Relaxed structures from a DFT study of SiClCH2CHCH2 adsorbed on Ni-terminated δ-Ni2Si(100) (axes b < a < c)

They can include metastable forms and reference structures, such as a clean host or a free molecule. Learned potentials proposed many of the starting structures, and made any amorphous part.

A slab (C3ClH5Ni48Si25), relaxed in rev-vdW-DF2 with the first 32 atoms held:
82
Lattice="10.2355 0 0 -0.551 10.2207 0 0 0 22.5" pbc="T T F"
Ni 0.311 1.679 6
Ni 7.85 4.234 6
Ni 5.154 6.789 6
Ni 2.457 9.344 6
Ni 4.737 0.949 6.646
Ni 2.041 3.504 6.646
Ni 9.58 6.059 6.646
Ni 6.883 8.614 6.646
Si 9.008 0.055 6.872
Si 6.311 2.61 6.872
Si 3.615 5.165 6.872
Si 0.918 7.72 6.872
Si 2.542 1.332 7.232
Si -0.155 3.887 7.232
Si 7.384 6.443 7.232
Si 4.687 8.998 7.232
Ni 8.507 2.226 7.459
Ni 5.81 4.782 7.459
Ni 3.114 7.337 7.459
Ni 0.417 9.892 7.459
Ni 6.777 0.401 8.104
Ni 4.081 2.956 8.104
Ni 1.384 5.511 8.104
Ni 8.923 8.067 8.104
Ni 0.762 2.154 8.508
Ni 8.3 4.709 8.508
Ni 5.604 7.264 8.508
Ni 2.907 9.819 8.508
Ni 9.268 0.329 9.154
Ni 6.571 2.884 9.154
Ni 3.874 5.439 9.154
Ni 1.178 7.994 9.154
Si 4.998 1.226 9.327
Si 2.296 3.781 9.345
Si 9.842 6.333 9.34
Si 7.15 8.888 9.339
Si 0.671 10.16 9.69
Si 8.736 2.454 9.796
Si 6.047 5.032 9.788
Si 3.335 7.582 9.796
Ni 2.785 1.585 9.926
Ni 0.07 4.125 9.933
Ni 7.641 6.711 9.927
Ni 4.922 9.244 9.909
Ni 4.485 3.409 10.526
Ni 1.807 5.931 10.524
Ni 7.167 0.836 10.587
Ni 9.454 8.617 10.629
Ni 5.204 6.832 11.033
Ni 0.329 1.56 11.086
Ni 7.881 4.269 11.051
Ni 2.337 9.358 11.083
Ni 4.674 0.855 11.564
Ni 1.99 3.476 11.573
Ni 9.554 6.044 11.564
Ni 6.879 8.606 11.571
Si 6.26 2.575 12.081
Si 2.428 1.32 12.198
Ni 8.483 2.185 12.228
Ni 5.757 4.764 12.233
Ni 3.087 7.281 12.208
Si 0.856 7.677 12.194
Si 4.678 8.919 12.211
Si 8.433 10.194 12.206
Si -0.192 3.865 12.262
Si 3.519 5.062 12.308
Si 7.368 6.432 12.256
Ni 0.439 9.877 12.825
Ni 4.054 2.84 12.891
Ni 1.319 5.488 12.885
Ni 8.896 8.018 12.936
Ni 6.695 0.352 12.992
Si 4.566 0.981 13.985
C 1.866 0.243 14.668
H 1.615 1.299 14.828
H 2.949 9.038 14.756
C 0.258 9.533 14.829
C 2.758 10.108 14.946
H 0.5 8.509 15.127
Cl 6.376 0.808 15.248
H 9.519 9.899 15.162
H 3.515 0.067 16.018

A slab (C3ClH5Ni48Si25), relaxed in rev-vdW-DF2 with the first 32 atoms held:
82
Lattice="10.2355 0 0 -0.551 10.2207 0 0 0 22.5" pbc="T T F"
Ni 0.311 1.679 6
Ni 7.85 4.234 6
Ni 5.154 6.789 6
Ni 2.457 9.344 6
Ni 4.737 0.949 6.646
Ni 2.041 3.504 6.646
Ni 9.58 6.059 6.646
Ni 6.883 8.614 6.646
Si 9.008 0.055 6.872
Si 6.311 2.61 6.872
Si 3.615 5.165 6.872
Si 0.918 7.72 6.872
Si 2.542 1.332 7.232
Si -0.155 3.887 7.232
Si 7.384 6.443 7.232
Si 4.687 8.998 7.232
Ni 8.507 2.226 7.459
Ni 5.81 4.782 7.459
Ni 3.114 7.337 7.459
Ni 0.417 9.892 7.459
Ni 6.777 0.401 8.104
Ni 4.081 2.956 8.104
Ni 1.384 5.511 8.104
Ni 8.923 8.067 8.104
Ni 0.762 2.154 8.508
Ni 8.3 4.709 8.508
Ni 5.604 7.264 8.508
Ni 2.907 9.819 8.508
Ni 9.268 0.329 9.154
Ni 6.571 2.884 9.154
Ni 3.874 5.439 9.154
Ni 1.178 7.994 9.154
Si 4.99 1.217 9.326
Si 2.292 3.778 9.337
Si 9.834 6.335 9.357
Si 7.15 8.877 9.35
Si 6.056 5.041 9.743
Si 8.739 2.462 9.78
Si 3.346 7.579 9.795
Si 0.65 10.137 9.784
Ni 2.784 1.591 9.937
Ni 0.074 4.137 9.938
Ni 4.921 9.237 9.928
Ni 7.62 6.689 9.961
Ni 4.525 3.453 10.517
Ni 1.787 5.974 10.532
Ni 9.354 8.504 10.536
Ni 7.208 0.785 10.579
Ni 0.377 1.731 11.031
Ni 7.841 4.274 11.041
Ni 2.491 9.4 11.048
Ni 5.192 6.733 11.09
Ni 4.708 0.938 11.556
Ni 2.04 3.489 11.565
Ni 9.555 6.022 11.591
Ni 6.833 8.575 11.585
Si 6.28 2.537 11.989
Ni 8.521 2.203 12.18
Si 3.566 5.124 12.167
Ni 3.083 7.333 12.219
Si 4.673 9 12.25
Ni 0.38 9.874 12.223
Si 8.37 10.188 12.227
Si 2.528 1.327 12.293
Si -0.152 3.875 12.275
Si 7.358 6.399 12.311
Si 0.846 7.653 12.286
Ni 5.814 4.699 12.46
Ni 4.069 2.953 12.896
Ni 1.374 5.476 12.89
Ni 8.884 8.022 12.881
Ni 6.739 0.433 13.016
Si 5.433 3.726 14.477
C 7.273 0.052 14.975
C 6.269 1.015 15.019
H 5.232 0.673 15.112
H 6.483 9.215 15.104
H 8.308 0.34 15.176
H 7.573 2.721 15.291
C 6.509 2.449 15.41
Cl 4.873 5.115 15.943
H 6.257 2.568 16.479

A slab (C3ClH5Ni48Si25), relaxed in rev-vdW-DF2 with the first 32 atoms held:
82
Lattice="10.2355 0 0 -0.551 10.2207 0 0 0 22.5" pbc="T T F"
Ni 0.311 1.679 6
Ni 7.85 4.234 6
Ni 5.154 6.789 6
Ni 2.457 9.344 6
Ni 4.737 0.949 6.646
Ni 2.041 3.504 6.646
Ni 9.58 6.059 6.646
Ni 6.883 8.614 6.646
Si 9.008 0.055 6.872
Si 6.311 2.61 6.872
Si 3.615 5.165 6.872
Si 0.918 7.72 6.872
Si 2.542 1.332 7.232
Si -0.155 3.887 7.232
Si 7.384 6.443 7.232
Si 4.687 8.998 7.232
Ni 8.507 2.226 7.459
Ni 5.81 4.782 7.459
Ni 3.114 7.337 7.459
Ni 0.417 9.892 7.459
Ni 6.777 0.401 8.104
Ni 4.081 2.956 8.104
Ni 1.384 5.511 8.104
Ni 8.923 8.067 8.104
Ni 0.762 2.154 8.508
Ni 8.3 4.709 8.508
Ni 5.604 7.264 8.508
Ni 2.907 9.819 8.508
Ni 9.268 0.329 9.154
Ni 6.571 2.884 9.154
Ni 3.874 5.439 9.154
Ni 1.178 7.994 9.154
Si 4.999 1.215 9.344
Si 2.294 3.767 9.308
Si 9.825 6.34 9.353
Si 7.145 8.884 9.359
Si 6.057 5.04 9.743
Si 8.734 2.471 9.796
Si 3.337 7.584 9.787
Si 0.648 10.137 9.786
Ni 2.786 1.582 9.932
Ni 0.071 4.133 9.921
Ni 4.927 9.243 9.939
Ni 7.617 6.692 9.964
Ni 7.216 0.831 10.535
Ni 4.556 3.418 10.514
Ni 9.339 8.518 10.538
Ni 1.741 5.969 10.57
Ni 5.192 6.786 11.044
Ni 2.507 9.407 11.033
Ni 0.355 1.711 11.052
Ni 7.792 4.267 11.087
Ni 2.029 3.471 11.527
Ni 4.713 0.956 11.576
Ni 9.546 5.997 11.591
Ni 6.85 8.589 11.593
Si 3.555 5.131 11.944
Ni 8.5 2.2 12.225
Si 6.262 2.559 12.184
Si -0.143 3.868 12.245
Ni 3.082 7.34 12.205
Si 0.832 7.624 12.22
Ni 0.404 9.853 12.225
Si 2.529 1.327 12.292
Si 7.346 6.414 12.315
Si 4.669 8.998 12.273
Si 8.395 10.202 12.288
Ni 5.731 4.78 12.456
Ni 6.74 0.385 12.889
Ni 4.045 2.975 12.899
Ni 8.885 8.021 12.883
Ni 1.461 5.464 13
Si 4.69 4.413 14.46
C 1.137 4.922 14.955
C 2.138 5.899 14.968
H 1.393 3.873 15.132
H 1.815 6.94 15.082
H 0.099 5.2 15.15
C 3.562 5.643 15.396
H 4.134 6.589 15.397
Cl 6.075 3.869 15.941
H 3.563 5.283 16.441

A slab (C3ClH5Ni48Si25), relaxed in rev-vdW-DF2 with the first 32 atoms held:
82
Lattice="10.2355 0 0 -0.551 10.2207 0 0 0 22.5" pbc="T T F"
Ni 0.311 1.679 6
Ni 7.85 4.234 6
Ni 5.154 6.789 6
Ni 2.457 9.344 6
Ni 4.737 0.949 6.646
Ni 2.041 3.504 6.646
Ni 9.58 6.059 6.646
Ni 6.883 8.614 6.646
Si 9.008 0.055 6.872
Si 6.311 2.61 6.872
Si 3.615 5.165 6.872
Si 0.918 7.72 6.872
Si 2.542 1.332 7.232
Si -0.155 3.887 7.232
Si 7.384 6.443 7.232
Si 4.687 8.998 7.232
Ni 8.507 2.226 7.459
Ni 5.81 4.782 7.459
Ni 3.114 7.337 7.459
Ni 0.417 9.892 7.459
Ni 6.777 0.401 8.104
Ni 4.081 2.956 8.104
Ni 1.384 5.511 8.104
Ni 8.923 8.067 8.104
Ni 0.762 2.154 8.508
Ni 8.3 4.709 8.508
Ni 5.604 7.264 8.508
Ni 2.907 9.819 8.508
Ni 9.268 0.329 9.154
Ni 6.571 2.884 9.154
Ni 3.874 5.439 9.154
Ni 1.178 7.994 9.154
Si 2.314 3.774 9.344
Si 9.831 6.33 9.279
Si 5.002 1.221 9.357
Si 7.141 8.895 9.352
Si 0.672 10.163 9.692
Si 8.741 2.453 9.804
Si 6.042 5.028 9.791
Si 3.336 7.576 9.796
Ni 2.785 1.581 9.931
Ni 0.084 4.126 9.876
Ni 7.632 6.709 9.931
Ni 4.917 9.237 9.942
Ni 7.174 0.851 10.534
Ni 4.501 3.392 10.533
Ni 1.824 5.904 10.587
Ni 9.391 8.642 10.615
Ni 5.183 6.83 11.048
Ni 0.353 1.554 11.103
Ni 7.872 4.258 11.057
Ni 2.385 9.389 11.072
Ni 9.553 6.024 11.479
Ni 4.716 0.894 11.588
Ni 1.979 3.465 11.574
Ni 6.898 8.577 11.581
Si 0.878 7.713 11.917
Si 2.519 1.298 12.227
Ni 8.471 2.167 12.22
Si -0.199 3.83 12.155
Ni 5.756 4.737 12.219
Ni 3.088 7.309 12.25
Si 6.236 2.517 12.303
Si 3.51 5.078 12.274
Si 7.347 6.392 12.26
Si 4.688 8.961 12.271
Si 8.453 10.177 12.285
Ni 0.472 9.864 12.817
Ni 6.77 0.334 12.898
Ni 4.028 2.903 12.881
Ni 8.89 7.93 12.948
Ni 1.271 5.518 12.981
Si 0.26 7.226 14.281
H 0.867 1.419 14.685
H 2.307 10.165 14.679
C 0.754 0.339 14.796
C 1.316 9.732 14.85
H 10.035 0.001 15.209
Cl 0.597 5.236 15.204
C 1.284 8.35 15.433
H 2.292 7.921 15.528
H 0.814 8.346 16.431

A slab (C3ClH5Ni48Si25), relaxed in rev-vdW-DF2 with the first 32 atoms held:
82
Lattice="10.2355 0 0 -0.551 10.2207 0 0 0 22.5" pbc="T T F"
Ni 0.311 1.679 6
Ni 7.85 4.234 6
Ni 5.154 6.789 6
Ni 2.457 9.344 6
Ni 4.737 0.949 6.646
Ni 2.041 3.504 6.646
Ni 9.58 6.059 6.646
Ni 6.883 8.614 6.646
Si 9.008 0.055 6.872
Si 6.311 2.61 6.872
Si 3.615 5.165 6.872
Si 0.918 7.72 6.872
Si 2.542 1.332 7.232
Si -0.155 3.887 7.232
Si 7.384 6.443 7.232
Si 4.687 8.998 7.232
Ni 8.507 2.226 7.459
Ni 5.81 4.782 7.459
Ni 3.114 7.337 7.459
Ni 0.417 9.892 7.459
Ni 6.777 0.401 8.104
Ni 4.081 2.956 8.104
Ni 1.384 5.511 8.104
Ni 8.923 8.067 8.104
Ni 0.762 2.154 8.508
Ni 8.3 4.709 8.508
Ni 5.604 7.264 8.508
Ni 2.907 9.819 8.508
Ni 9.268 0.329 9.154
Ni 6.571 2.884 9.154
Ni 3.874 5.439 9.154
Ni 1.178 7.994 9.154
Si 4.984 1.22 9.299
Si 2.292 3.785 9.347
Si 9.843 6.332 9.348
Si 7.154 8.883 9.334
Si 6.052 5.039 9.749
Si 8.74 2.469 9.767
Si 3.354 7.568 9.805
Si 0.638 10.138 9.796
Ni 2.766 1.589 9.918
Ni 0.081 4.133 9.948
Ni 7.622 6.694 9.934
Ni 4.931 9.241 9.899
Ni 4.501 3.484 10.542
Ni 1.797 5.964 10.536
Ni 9.353 8.492 10.533
Ni 7.254 0.813 10.605
Ni 7.88 4.291 10.978
Ni 0.287 1.72 11.067
Ni 5.201 6.71 11.112
Ni 2.452 9.343 11.058
Ni 4.659 0.859 11.507
Ni 2.035 3.478 11.581
Ni 9.566 6.034 11.578
Ni 6.849 8.596 11.563
Si 6.19 2.48 11.896
Si 2.488 1.308 12.245
Ni 3.093 7.282 12.246
Si 4.668 8.943 12.199
Ni 0.355 9.863 12.236
Si 8.901 0.027 12.29
Ni 8.434 2.298 12.349
Si -0.148 3.869 12.29
Si 3.606 5.069 12.316
Si 7.365 6.422 12.264
Si 0.854 7.647 12.293
Ni 5.889 4.658 12.456
Ni 4.071 2.859 12.876
Ni 1.38 5.468 12.895
Ni 8.877 8.044 12.876
Ni 6.674 0.389 13.003
Si 7.302 3.554 13.946
H 5 1.063 14.904
C 6.094 1.096 14.961
C 6.234 10.108 15.001
H 5.7 9.16 15.079
Cl 8.377 4.956 15.164
H 7.276 10.095 15.334
C 6.703 2.401 15.365
H 7.615 2.231 15.964
H 6.006 2.989 15.985
